Relaxed structures: C2/m NbAs2(20-1) on Fm-3m Au(110)

3 cells of NbAs2(20-1) on 6 of Au(110), with [1-32] along [1-1-4]; the film is strained by +3.8% and −1.4% in the plane and −0.4% along its normal. The learned potential PET-MAD placed the film on the substrate, for up to three pairs of terminations. DFT then relaxed up to 6 Å on each side of the interface, with the rest of the substrate held and the rest of the film rigid, and the same atoms of each slab alone.

The interface (36 As, 48 Au and 18 Nb atoms), relaxed in r2SCAN+rVV10:
102
Lattice="2.9074 8.2232 0 -8.722 0 0 0 0 38.4" pbc="T T F"
Au -7.262 2.052 7.227
Au -4.355 2.052 7.227
Au -1.448 2.052 7.227
Au -4.355 6.164 7.227
Au -1.448 6.164 7.227
Au 1.46 6.164 7.227
Au -5.81 4.108 8.486
Au -2.903 4.108 8.486
Au 0.004 4.108 8.486
Au -5.81 8.22 8.486
Au -2.903 8.22 8.486
Au 0.004 8.22 8.486
Au -7.264 2.054 10.069
Au -4.357 2.054 10.069
Au -1.45 2.054 10.069
Au -4.357 6.166 10.069
Au -1.45 6.166 10.069
Au 1.458 6.166 10.069
Au -8.72 0.001 11.484
Au -5.813 0.001 11.484
Au -2.906 0.001 11.484
Au -5.813 4.112 11.484
Au -2.906 4.112 11.484
Au 0.001 4.112 11.484
Au -7.27 2.068 12.947
Au -4.362 2.068 12.926
Au -1.442 2.066 12.927
Au -4.361 6.177 12.95
Au -1.447 6.164 12.954
Au 1.462 6.163 12.96
Au -5.805 0.009 14.363
Au -5.824 4.134 14.428
Au -2.924 4.133 14.385
Au 0.018 4.145 14.412
Au -5.81 8.209 14.409
Au 0.017 8.215 14.37
Au -4.407 2.083 15.839
Au -1.457 2.102 15.805
Au -7.29 2.114 15.864
Au -4.39 6.135 15.907
Au -1.425 6.126 15.881
Au 1.482 6.125 15.993
Au -5.827 0.007 17.122
Au -2.928 0.057 17.13
Au -0.073 0.049 17.247
Au -2.952 4.029 17.237
Au -5.759 4.039 17.44
Au 0.027 4.09 17.37
As 0.022 1.907 19.215
As -1.803 4.722 19.323
As -3.799 7.431 19.284
As -5.074 2.409 19.43
As 1.698 5.189 19.415
As -0.227 7.905 19.537
Nb -2.52 2.189 20.103
Nb -4.416 4.915 20.079
Nb 2.343 7.667 20.097
Nb -6.901 1.141 21.135
Nb -0.087 3.868 21.143
Nb -2.041 6.624 21.163
As -4.286 0.947 21.74
As -6.186 3.678 21.683
As 0.582 6.39 21.755
As -0.775 1.35 21.982
As -2.718 4.086 21.988
As -4.65 6.819 21.981
As -7.148 0.954 23.858
As -0.358 3.695 23.862
As -2.297 6.438 23.871
As -3.646 1.365 24.1
As -5.584 4.106 24.1
As 1.2 6.847 24.1
Nb -1.03 1.164 24.691
Nb -2.968 3.905 24.691
Nb -4.907 6.646 24.691
Nb -5.408 0.129 25.768
Nb -7.346 2.87 25.768
Nb -0.562 5.611 25.768
As -4.725 2.663 26.356
As -6.663 5.404 26.356
As 0.12 8.146 26.356
As -8.039 0.325 26.592
As -1.255 3.066 26.592
As -3.193 5.807 26.592
As -7.574 2.705 28.446
As -0.79 5.446 28.446
As -2.728 8.188 28.446
As -2.167 0.358 28.757
As -4.106 3.099 28.757
As -6.044 5.84 28.757
Nb -8.26 0.163 29.311
Nb -1.476 2.904 29.311
Nb -3.414 5.645 29.311
Nb -5.884 1.843 30.323
Nb 0.9 4.584 30.323
Nb -1.038 7.325 30.323
As -3.302 1.608 30.903
As -5.241 4.349 30.903
As 1.543 7.091 30.903
As 0.324 2.115 31.184
As -1.614 4.856 31.184
As -3.552 7.597 31.184

The strained slab of C2/m NbAs2(20-1) alone (36 As and 18 Nb atoms), relaxed in r2SCAN+rVV10:
54
Lattice="2.9074 8.2232 0 -8.722 0 0 0 0 25.6" pbc="T T F"
As 0.041 1.943 6.801
As -1.897 4.685 6.801
As -3.836 7.426 6.801
As -5.041 2.462 7.081
As 1.743 5.203 7.08
As -0.196 7.944 7.081
Nb -2.482 2.216 7.703
Nb -4.421 4.956 7.703
Nb 2.363 7.698 7.703
Nb -6.895 1.151 8.69
Nb -0.111 3.892 8.69
Nb -2.049 6.633 8.69
As -4.269 0.952 9.242
As -6.207 3.693 9.242
As 0.577 6.434 9.242
As -0.753 1.383 9.562
As -2.691 4.124 9.562
As -4.629 6.865 9.562
As -7.14 0.979 11.422
As -0.357 3.72 11.422
As -2.295 6.461 11.422
As -3.639 1.392 11.674
As -5.577 4.133 11.674
As 1.206 6.874 11.674
Nb -1.024 1.191 12.264
Nb -2.962 3.932 12.264
Nb -4.9 6.673 12.264
Nb -5.402 0.156 13.342
Nb -7.34 2.897 13.342
Nb -0.556 5.638 13.342
As -4.719 2.691 13.929
As -6.657 5.432 13.929
As 0.127 8.173 13.929
As -8.032 0.352 14.166
As -1.249 3.093 14.166
As -3.187 5.835 14.166
As -7.568 2.732 16.02
As -0.784 5.474 16.02
As -2.722 8.215 16.02
As -2.161 0.385 16.33
As -4.099 3.126 16.33
As -6.037 5.867 16.33
Nb -8.253 0.19 16.885
Nb -1.469 2.931 16.885
Nb -3.408 5.672 16.885
Nb -5.877 1.87 17.896
Nb 0.907 4.611 17.896
Nb -1.032 7.352 17.896
As -3.296 1.636 18.477
As -5.234 4.377 18.477
As 1.55 7.118 18.477
As 0.33 2.142 18.758
As -1.608 4.883 18.758
As -3.546 7.624 18.758
